Relaxed structures: Pm-3m BaMoO3(111) on Pna21 MgGeN2(010)

2 cells of BaMoO3(111) on 2 of MgGeN2(010), with [10-1] along [100]; the film is strained by +4.6% and −3.7% in the plane and −0.1% along its normal. The learned potential PET-MAD placed the film on the substrate, for up to three pairs of terminations. DFT then relaxed up to 6 Å on each side of the interface, with the rest of the substrate held and the rest of the film rigid, and the same atoms of each slab alone.

The interface (10 Ba, 24 Ge, 24 Mg, 10 Mo, 48 N and 30 O atoms), relaxed in r2SCAN+rVV10:
146
Lattice="0 5.4905 0 -10.3235 0 0 0 0 44.8" pbc="T T F"
N -9.661 3.072 7.238
N -4.499 3.072 7.238
Mg -5.223 4.936 7.388
Mg -0.061 4.936 7.388
N -7.23 4.948 7.522
N -2.068 4.948 7.522
Ge -7.996 3.316 7.656
Ge -2.834 3.316 7.656
N -7.238 2.194 8.893
N -2.076 2.194 8.893
Ge -7.791 0.418 9.007
Ge -2.629 0.418 9.007
Mg -5.177 2.266 8.987
Mg -0.015 2.266 8.987
N -9.643 0.328 9.126
N -4.481 0.328 9.126
N -7.062 5.176 10.547
N -1.9 5.176 10.547
Mg -7.742 3.223 10.688
Mg -2.58 3.223 10.688
Ge -5.204 5.089 10.672
Ge -0.043 5.089 10.672
N -9.845 3.295 10.783
N -4.683 3.295 10.783
N -9.835 0.55 12.191
N -4.673 0.55 12.191
Mg -7.743 0.467 12.325
Mg -2.581 0.467 12.325
Ge -5.202 2.34 12.307
Ge -0.04 2.34 12.307
N -7.061 2.415 12.43
N -1.9 2.415 12.43
N -9.642 3.075 13.844
N -4.48 3.075 13.844
Mg -5.162 5.024 13.949
Mg 0 5.024 13.949
Ge -7.783 3.15 13.967
Ge -2.621 3.15 13.967
N -7.254 4.941 14.082
N -2.093 4.941 14.082
N -7.254 2.195 15.488
N -2.093 2.195 15.488
Ge -7.783 0.405 15.604
Ge -2.621 0.405 15.604
Mg -5.162 2.278 15.621
Mg 0 2.278 15.621
N -9.642 0.33 15.726
N -4.48 0.33 15.726
N -7.061 5.161 17.14
N -1.9 5.161 17.14
Mg -7.743 3.212 17.246
Mg -2.581 3.212 17.246
Ge -5.202 5.086 17.263
Ge -0.04 5.086 17.263
N -9.835 3.295 17.379
N -4.673 3.295 17.379
N -9.835 0.55 18.785
N -4.673 0.55 18.785
Mg -7.743 0.467 18.918
Mg -2.581 0.467 18.918
Ge -5.202 2.34 18.9
Ge -0.04 2.34 18.9
N -7.061 2.415 19.023
N -1.9 2.415 19.023
N -9.642 3.075 20.437
N -4.48 3.075 20.437
Mg -5.162 5.024 20.542
Mg 0 5.024 20.542
Ge -7.783 3.15 20.56
Ge -2.621 3.15 20.56
N -7.254 4.927 20.706
N -2.109 4.948 20.695
N -2.065 2.198 22.038
N -7.259 2.155 22.075
Ge -2.663 0.445 22.199
Mg -10.313 2.233 22.165
Mg -5.18 2.305 22.217
N -9.622 0.307 22.346
Ge -7.762 0.358 22.257
N -4.519 0.373 22.351
Mg -2.498 3.335 23.694
N -1.923 5.277 23.747
Mg -7.73 3.089 23.846
N -7.069 5.072 23.824
Ge -0.095 5.07 23.839
N -9.877 3.259 23.886
N -4.574 3.365 23.865
Ge -5.174 5.138 23.947
Ge -0.118 2.351 25.419
N -10.084 0.44 25.476
N -4.602 0.576 25.493
Ge -4.358 2.511 25.493
N -7.269 2.104 25.598
N -2.208 2.702 25.624
Mg -8.003 0.066 25.665
Mg -2.446 0.554 25.725
Mo -6.242 1.676 26.959
Mo -1.099 3.926 27.077
O -7.3 0.024 27.736
O -2.088 0.122 27.961
O -9.756 4.199 28.22
Ba -4.622 4.32 28.215
Ba -9.736 1.392 28.316
O -4.639 1.49 28.33
O -7.142 2.81 28.291
O -2.048 2.833 28.297
Mo -8.053 4.174 29.249
Mo -2.876 1.476 29.296
O -6.296 4.254 30.448
O -8.845 0.095 30.485
O -3.676 0.065 30.493
O -1.105 1.432 30.493
Ba -6.308 1.472 30.509
O -3.713 2.816 30.536
O -8.877 2.856 30.533
Ba -1.149 4.206 30.502
Mo -9.723 1.458 31.697
Mo -4.564 4.203 31.68
O -5.427 0.086 32.818
O -0.269 0.085 32.815
O -8.014 1.462 32.819
Ba -2.849 1.46 32.816
O -5.431 2.83 32.815
O -0.265 2.831 32.818
Ba -8.011 4.206 32.816
O -2.852 4.208 32.819
Mo -6.289 1.46 33.942
Mo -1.128 4.205 33.942
O -7.129 0.084 35.103
O -1.963 0.085 35.106
O -4.623 1.459 35.122
O -7.124 2.83 35.106
O -1.967 2.83 35.103
O -9.785 4.205 35.122
Ba -9.719 1.46 35.201
Ba -4.557 4.205 35.201
Mo -2.798 1.462 36.455
Mo -7.96 4.207 36.455
O -8.768 0.067 37.302
O -3.607 0.108 37.3
O -1.224 1.463 37.35
O -3.606 2.812 37.302
O -8.768 2.853 37.3
O -6.386 4.208 37.35
Ba -6.155 1.464 37.456
Ba -0.994 4.209 37.456

The strained slab of Pm-3m BaMoO3(111) alone (10 Ba, 10 Mo and 30 O atoms), relaxed in r2SCAN+rVV10:
50
Lattice="0 5.4905 0 -10.3235 0 0 0 0 24" pbc="T T F"
Mo -6.316 1.367 6.984
Mo -1.154 4.112 6.984
O -4.545 1.367 7.509
O -9.707 4.112 7.509
O -2.126 0.035 7.618
O -2.126 2.699 7.618
O -7.288 2.78 7.618
O -7.288 5.445 7.618
Ba -9.779 1.367 7.841
Ba -4.617 4.112 7.841
Mo -2.958 1.367 8.843
Mo -8.119 4.112 8.843
O -9.028 0.002 10.027
O -1.23 1.367 10.006
O -9.028 2.732 10.027
O -3.867 2.748 10.027
O -6.392 4.113 10.006
O -3.866 5.477 10.027
Ba -6.469 1.367 10.172
Ba -1.308 4.112 10.172
Mo -9.871 1.367 11.242
Mo -4.709 4.112 11.242
O -8.165 1.371 12.39
Ba -3 1.369 12.387
O -5.582 2.738 12.386
O -0.416 2.739 12.389
Ba -8.162 4.114 12.387
O -3.003 4.116 12.39
O -5.578 5.484 12.389
O -0.42 5.483 12.386
Mo -6.44 1.368 13.513
Mo -1.279 4.113 13.513
O -4.774 1.367 14.693
O -7.275 2.738 14.677
O -2.118 2.738 14.674
O -9.936 4.112 14.693
O -7.28 5.483 14.674
O -2.114 5.483 14.677
Ba -9.87 1.368 14.772
Ba -4.708 4.113 14.772
Mo -2.949 1.37 16.026
Mo -8.111 4.115 16.026
O -3.758 0.016 16.871
O -1.375 1.371 16.921
O -3.757 2.72 16.873
O -8.919 2.761 16.871
O -6.537 4.116 16.921
O -8.919 5.466 16.873
Ba -6.306 1.372 17.026
Ba -1.145 4.117 17.026
